Relaxed structures from a DFT study of the ligand transfer F* + AlCl(CH3)2 → CH3* + AlFCl(CH3), which hands CH3 to a top Sc atom (originally bonded to 5 F) on ScF3(100) at its fivefold site

They can include metastable forms and reference structures, such as a clean host or a free molecule. Learned potentials proposed many of the starting structures, and made any amorphous part.

A slab (AlC2ClF90H6Sc30), relaxed in r2SCAN+rVV10 with the first 35 atoms held:
130
Lattice="12.7155 0 0 0 12.7155 0 0 0 27.5" pbc="T T F"
F 8.837 1.39 6.002
F 1.21 3.934 6.002
F 6.298 6.477 6
F 11.379 9.02 6.001
F 3.749 11.561 6.002
Sc 8.912 1.263 7.825
Sc 1.282 3.806 7.824
Sc 6.368 6.349 7.822
Sc 11.455 8.892 7.823
Sc 3.825 11.435 7.824
F 10.866 0.598 7.906
F 0.639 1.844 7.917
F 3.237 3.141 7.907
F 5.725 4.387 7.915
F 8.323 5.684 7.906
F 10.812 6.931 7.918
F 0.694 8.227 7.902
F 3.183 9.474 7.919
F 5.78 10.771 7.904
F 8.268 12.017 7.918
F 4.487 0.663 8.087
F 6.963 1.904 8.101
F 9.573 3.205 8.089
F 12.049 4.447 8.099
F 1.943 5.748 8.091
F 4.419 6.989 8.096
F 7.029 8.292 8.088
F 9.506 9.533 8.1
F 12.117 10.835 8.087
F 1.877 12.076 8.102
Sc 0.005 0.001 8.293
Sc 5.091 2.544 8.293
Sc 10.177 5.087 8.293
Sc 2.548 7.63 8.292
Sc 7.634 10.173 8.293
F 9.008 1.203 10.008
F 1.299 3.7 10.021
F 6.396 6.262 9.967
F 11.532 8.799 9.959
F 3.918 11.317 9.97
F 12.604 0.2 10.196
F 5.038 2.662 10.207
F 10.133 5.142 10.207
F 2.467 7.77 10.209
F 7.524 10.267 10.207
Sc 6.355 6.352 11.922
Sc 11.451 8.899 11.909
F 12.065 10.823 11.927
Sc 3.828 11.437 11.919
F 1.906 12.072 11.889
F 4.465 0.631 12.014
Sc 8.914 1.263 11.981
F 7.001 1.906 12.004
Sc 1.284 3.809 12.004
F 1.89 5.739 12.009
F 4.44 6.987 12.011
F 6.983 8.271 12.048
F 9.529 9.512 11.988
F 12.069 4.422 12.123
F 8.258 5.727 12.086
F 10.85 6.996 12.073
F 8.294 12.061 12.1
F 3.194 3.171 12.163
F 9.544 3.181 12.161
F 5.731 4.451 12.191
F 0.639 8.302 12.227
F 3.197 9.54 12.197
F 5.721 10.815 12.249
Sc 0.016 12.705 12.207
F 10.831 0.64 12.275
F 0.661 1.886 12.271
Sc 5.101 2.536 12.276
Sc 10.172 5.099 12.257
Sc 2.543 7.626 12.274
Sc 7.637 10.169 12.27
F 8.747 1.211 14.033
F 1.348 3.933 14.049
F 6.332 6.443 13.996
F 11.351 9.026 13.992
F 3.662 11.597 13.988
F 5.149 2.431 14.234
F 10.08 5.373 14.182
F 2.627 7.524 14.23
F 7.741 10.139 14.228
F 0.186 12.32 14.154
F 10.858 0.598 15.839
F 0.662 1.827 15.776
F 9.482 3.234 15.769
F 12.052 4.447 15.876
Sc 6.349 6.379 15.916
Sc 11.444 8.911 15.908
Sc 3.822 11.444 15.895
Sc 8.932 1.316 15.977
Sc 1.227 3.784 16.026
F 0.608 8.309 16.047
F 5.75 4.494 16.122
F 3.225 9.566 16.107
F 5.699 10.85 16.079
Sc 0.036 12.677 16.124
F 3.131 3.159 16.156
F 6.964 8.253 16.199
F 8.351 12.134 16.243
F 4.426 0.575 16.281
F 7.063 1.894 16.303
Sc 10.165 5.112 16.267
F 1.861 5.668 16.298
F 8.21 5.799 16.273
F 4.497 6.964 16.324
F 10.848 7.074 16.314
F 9.6 9.536 16.281
Sc 5.084 2.548 16.38
Sc 2.535 7.606 16.368
Sc 7.645 10.2 16.368
F 12.075 10.766 16.38
F 1.946 12.022 16.357
H 10.197 2.366 17.596
F 12.634 0.371 18.099
F 10.212 4.765 18.076
H 9.831 0.664 18.213
F 5.068 2.629 18.208
F 2.418 7.813 18.184
F 7.554 10.217 18.198
C 10.1 1.701 18.456
Cl 0.585 3.334 18.504
H 9.355 2.127 19.126
Al 11.95 1.628 19.18
C 12.368 1.266 21.029
H 0.722 1.095 21.177
H 11.838 0.384 21.4
H 12.085 2.103 21.673

A slab (AlC2ClF90H6Sc30), relaxed in r2SCAN+rVV10 with the first 35 atoms held:
130
Lattice="12.7155 0 0 0 12.7155 0 0 0 27.5" pbc="T T F"
F 8.837 1.39 6.002
F 1.21 3.934 6.002
F 6.298 6.477 6
F 11.379 9.02 6.001
F 3.749 11.561 6.002
Sc 8.912 1.263 7.825
Sc 1.282 3.806 7.824
Sc 6.368 6.349 7.822
Sc 11.455 8.892 7.823
Sc 3.825 11.435 7.824
F 10.866 0.598 7.906
F 0.639 1.844 7.917
F 3.237 3.141 7.907
F 5.725 4.387 7.915
F 8.323 5.684 7.906
F 10.812 6.931 7.918
F 0.694 8.227 7.902
F 3.183 9.474 7.919
F 5.78 10.771 7.904
F 8.268 12.017 7.918
F 4.487 0.663 8.087
F 6.963 1.904 8.101
F 9.573 3.205 8.089
F 12.049 4.447 8.099
F 1.943 5.748 8.091
F 4.419 6.989 8.096
F 7.029 8.292 8.088
F 9.506 9.533 8.1
F 12.117 10.835 8.087
F 1.877 12.076 8.102
Sc 0.005 0.001 8.293
Sc 5.091 2.544 8.293
Sc 10.177 5.087 8.293
Sc 2.548 7.63 8.292
Sc 7.634 10.173 8.293
F 9.007 1.201 10.007
F 1.298 3.7 10.022
F 6.395 6.26 9.967
F 11.53 8.797 9.96
F 3.916 11.316 9.97
F 12.609 0.201 10.197
F 5.037 2.664 10.207
F 10.135 5.147 10.206
F 2.469 7.769 10.209
F 7.528 10.268 10.207
Sc 6.355 6.351 11.922
Sc 11.452 8.899 11.91
F 12.056 10.825 11.922
Sc 3.828 11.436 11.919
F 1.904 12.062 11.895
F 4.457 0.633 12.011
Sc 8.913 1.262 11.979
F 6.998 1.896 12.002
Sc 1.283 3.808 12.006
F 1.882 5.741 12.011
F 4.437 6.977 12.014
F 6.974 8.273 12.045
F 9.527 9.502 11.992
F 12.066 4.414 12.124
F 8.261 5.735 12.085
F 10.859 6.993 12.082
F 8.303 12.057 12.104
F 3.197 3.178 12.164
F 9.536 3.182 12.156
F 5.74 4.447 12.194
F 0.642 8.309 12.225
F 3.206 9.536 12.197
F 5.724 10.822 12.245
Sc 0.016 12.704 12.207
F 10.833 0.646 12.274
F 0.668 1.882 12.273
Sc 5.1 2.535 12.276
Sc 10.172 5.098 12.258
Sc 2.543 7.625 12.275
Sc 7.637 10.167 12.27
F 8.748 1.215 14.033
F 1.346 3.931 14.05
F 6.336 6.445 13.996
F 11.358 9.033 13.993
F 3.669 11.593 13.988
F 5.148 2.424 14.232
F 10.076 5.364 14.183
F 2.624 7.525 14.23
F 7.736 10.133 14.229
F 0.178 12.317 14.155
F 10.856 0.596 15.842
F 0.659 1.826 15.777
F 9.481 3.232 15.78
F 12.051 4.445 15.878
Sc 6.349 6.376 15.916
Sc 11.445 8.912 15.909
Sc 3.823 11.442 15.896
Sc 8.93 1.313 15.976
Sc 1.226 3.783 16.028
F 5.747 4.491 16.113
F 0.608 8.308 16.053
F 3.224 9.565 16.111
F 5.699 10.847 16.087
Sc 0.035 12.676 16.125
F 3.13 3.155 16.154
F 6.965 8.25 16.206
F 8.349 12.132 16.24
F 4.425 0.573 16.284
F 7.061 1.891 16.304
Sc 10.165 5.112 16.27
F 1.862 5.666 16.296
F 8.208 5.794 16.277
F 4.497 6.963 16.32
F 10.847 7.074 16.309
F 9.6 9.535 16.28
F 1.945 12.02 16.35
Sc 5.083 2.546 16.379
Sc 2.535 7.604 16.369
Sc 7.645 10.197 16.371
F 12.075 10.765 16.39
H 10.223 2.346 17.579
F 12.643 0.374 18.1
F 10.219 4.777 18.081
H 9.819 0.672 18.238
F 5.071 2.637 18.206
F 2.423 7.802 18.186
F 7.562 10.213 18.201
C 10.111 1.709 18.458
Cl 0.591 3.337 18.51
H 9.374 2.169 19.115
Al 11.958 1.628 19.184
C 12.36 1.247 21.033
H 0.719 1.165 21.212
H 11.9 0.309 21.356
H 11.984 2.032 21.695

A slab (AlC2ClF90H6Sc30), relaxed in r2SCAN+rVV10 with the first 35 atoms held:
130
Lattice="12.7155 0 0 0 12.7155 0 0 0 27.5" pbc="T T F"
F 8.837 1.39 6.002
F 1.21 3.934 6.002
F 6.298 6.477 6
F 11.379 9.02 6.001
F 3.749 11.561 6.002
Sc 8.912 1.263 7.825
Sc 1.282 3.806 7.824
Sc 6.368 6.349 7.822
Sc 11.455 8.892 7.823
Sc 3.825 11.435 7.824
F 10.866 0.598 7.906
F 0.639 1.844 7.917
F 3.237 3.141 7.907
F 5.725 4.387 7.915
F 8.323 5.684 7.906
F 10.812 6.931 7.918
F 0.694 8.227 7.902
F 3.183 9.474 7.919
F 5.78 10.771 7.904
F 8.268 12.017 7.918
F 4.487 0.663 8.087
F 6.963 1.904 8.101
F 9.573 3.205 8.089
F 12.049 4.447 8.099
F 1.943 5.748 8.091
F 4.419 6.989 8.096
F 7.029 8.292 8.088
F 9.506 9.533 8.1
F 12.117 10.835 8.087
F 1.877 12.076 8.102
Sc 0.005 0.001 8.293
Sc 5.091 2.544 8.293
Sc 10.177 5.087 8.293
Sc 2.548 7.63 8.292
Sc 7.634 10.173 8.293
F 9.009 1.187 9.987
F 1.282 3.71 9.999
F 6.372 6.25 9.976
F 11.504 8.805 9.983
F 3.908 11.325 9.976
F 12.605 0.15 10.205
F 5.045 2.691 10.198
F 10.167 5.159 10.211
F 2.51 7.774 10.209
F 7.538 10.273 10.207
F 6.977 1.867 11.941
Sc 6.361 6.348 11.932
Sc 11.445 8.898 11.94
Sc 3.814 11.444 11.928
F 1.879 12.029 11.912
F 4.416 0.647 12
Sc 8.902 1.257 11.958
Sc 1.287 3.814 11.986
F 1.851 5.766 11.978
F 8.285 5.767 12.043
F 6.928 8.283 11.999
F 9.51 9.463 12.045
F 12.009 10.83 11.998
F 3.211 3.213 12.097
F 9.507 3.197 12.126
F 12.051 4.395 12.148
F 4.437 6.938 12.1
F 10.883 6.977 12.131
F 8.329 12.035 12.117
F 0.685 1.879 12.238
F 5.781 4.442 12.231
Sc 10.171 5.092 12.248
F 0.649 8.34 12.196
F 3.239 9.53 12.184
Sc 0.005 12.71 12.236
F 10.832 0.68 12.264
Sc 5.097 2.537 12.256
Sc 2.542 7.632 12.271
Sc 7.62 10.161 12.268
F 5.724 10.863 12.252
F 8.692 1.26 13.97
F 1.406 3.948 13.984
F 6.509 6.451 14.02
F 3.625 11.606 14.009
F 11.391 8.962 14.052
F 5.11 2.41 14.202
F 9.995 5.354 14.217
F 2.582 7.622 14.227
F 7.654 10.011 14.223
F 0.18 12.355 14.191
F 10.786 0.571 15.639
F 0.66 1.864 15.667
F 9.489 3.196 15.711
F 12.078 4.506 15.705
Sc 8.899 1.269 15.925
Sc 6.421 6.347 15.936
Sc 3.745 11.477 15.922
Sc 1.286 3.813 15.994
Sc 11.436 8.905 15.973
F 8.288 12.073 16.009
F 7.011 1.86 16.112
F 3.185 3.185 16.09
F 5.799 4.482 16.081
F 5.618 10.811 16.102
Sc 12.667 0.069 16.155
Sc 10.226 5.011 16.193
F 1.911 5.717 16.155
F 4.559 6.979 16.208
F 0.589 8.301 16.199
F 3.141 9.61 16.151
F 4.39 0.583 16.317
Sc 5.091 2.54 16.341
F 7.027 8.197 16.33
F 9.572 9.493 16.286
Sc 7.595 10.186 16.346
F 10.837 6.998 16.397
Sc 2.569 7.616 16.361
F 12.029 10.804 16.409
F 1.867 12.095 16.446
F 8.29 5.698 16.452
F 12.061 0.991 17.874
F 10.603 3.958 17.909
H 9.193 0.377 18.002
H 8.37 1.984 18.038
F 5.239 2.649 18.167
F 2.584 7.719 18.189
F 7.595 10.378 18.171
C 9.275 1.427 18.33
Cl 0.782 3.526 18.326
Al 11.084 2.344 18.644
H 9.073 1.296 19.4
C 11.417 2.493 20.55
H 12.336 1.973 20.829
H 11.557 3.537 20.844
H 10.611 2.086 21.166

A slab (CF89H3Sc30), relaxed in r2SCAN+rVV10 with the first 35 atoms held:
123
Lattice="12.7155 0 0 0 12.7155 0 0 0 27.5" pbc="T T F"
F 8.837 1.39 6.002
F 1.21 3.934 6.002
F 6.298 6.477 6
F 11.379 9.02 6.001
F 3.749 11.561 6.002
Sc 8.912 1.263 7.825
Sc 1.282 3.806 7.824
Sc 6.368 6.349 7.822
Sc 11.455 8.892 7.823
Sc 3.825 11.435 7.824
F 10.866 0.598 7.906
F 0.639 1.844 7.917
F 3.237 3.141 7.907
F 5.725 4.387 7.915
F 8.323 5.684 7.906
F 10.812 6.931 7.918
F 0.694 8.227 7.902
F 3.183 9.474 7.919
F 5.78 10.771 7.904
F 8.268 12.017 7.918
F 4.487 0.663 8.087
F 6.963 1.904 8.101
F 9.573 3.205 8.089
F 12.049 4.447 8.099
F 1.943 5.748 8.091
F 4.419 6.989 8.096
F 7.029 8.292 8.088
F 9.506 9.533 8.1
F 12.117 10.835 8.087
F 1.877 12.076 8.102
Sc 0.005 0.001 8.293
Sc 5.091 2.544 8.293
Sc 10.177 5.087 8.293
Sc 2.548 7.63 8.292
Sc 7.634 10.173 8.293
F 8.963 1.17 10.019
F 1.334 3.709 9.976
F 6.425 6.219 9.979
F 11.521 8.798 9.982
F 3.903 11.308 9.969
F 12.642 0.109 10.208
F 4.997 2.703 10.204
F 10.061 5.297 10.186
F 2.49 7.747 10.212
F 7.567 10.31 10.209
Sc 1.284 3.808 11.929
Sc 6.367 6.35 11.931
F 7.017 8.25 11.943
Sc 11.451 8.897 11.936
Sc 3.823 11.44 11.921
F 1.915 12.082 11.93
F 4.464 0.635 11.984
Sc 8.912 1.262 12.042
F 6.983 1.923 12.007
F 9.587 3.205 11.953
F 12.081 4.477 11.962
F 1.925 5.721 12.023
F 9.546 9.54 12.02
F 4.462 6.999 12.055
F 10.808 6.992 12.146
F 12.107 10.789 12.085
F 10.83 0.601 12.213
F 0.636 1.921 12.192
F 3.165 3.178 12.199
F 5.719 4.464 12.218
Sc 10.179 5.081 12.166
F 8.27 5.697 12.225
F 0.631 8.245 12.202
F 3.176 9.538 12.204
F 5.711 10.783 12.216
Sc 5.096 2.536 12.264
Sc 2.549 7.627 12.277
Sc 7.631 10.159 12.276
F 8.258 12.064 12.26
Sc 0.019 12.709 12.275
F 8.897 1.532 13.996
F 1.124 3.961 14.013
F 6.401 6.499 14.015
F 11.354 8.866 14.028
F 3.71 11.593 13.985
F 5.025 2.463 14.21
F 10.319 5.118 14.188
F 2.571 7.508 14.235
F 7.634 9.875 14.211
F 0.233 12.592 14.212
F 10.847 0.61 15.871
Sc 1.287 3.814 15.922
Sc 6.367 6.364 15.927
Sc 11.432 8.891 15.944
Sc 3.792 11.455 15.902
F 8.275 12.012 15.878
F 6.996 1.892 16.081
F 3.135 3.206 16.113
F 5.793 4.491 16.105
Sc 10.201 5.063 16.114
F 3.167 9.565 16.1
F 5.645 10.764 16.104
Sc 8.913 1.201 16.171
F 0.644 1.971 16.164
F 9.591 3.244 16.235
F 4.507 6.951 16.237
F 0.568 8.205 16.159
F 12.082 10.714 16.231
F 4.431 0.573 16.288
Sc 5.124 2.521 16.347
F 1.877 5.667 16.297
F 8.306 5.731 16.292
F 9.572 9.433 16.278
Sc 7.617 10.176 16.343
F 1.954 12.044 16.335
Sc 12.694 12.713 16.345
F 12.103 4.475 16.414
F 10.824 6.974 16.405
Sc 2.547 7.627 16.373
F 7.004 8.17 16.365
F 12.579 0.087 18.169
F 5.059 2.699 18.17
F 2.525 7.718 18.2
F 7.591 10.309 18.168
C 8.996 1.196 18.34
H 8.587 0.261 18.745
H 10.02 1.286 18.72
H 8.403 2.013 18.769
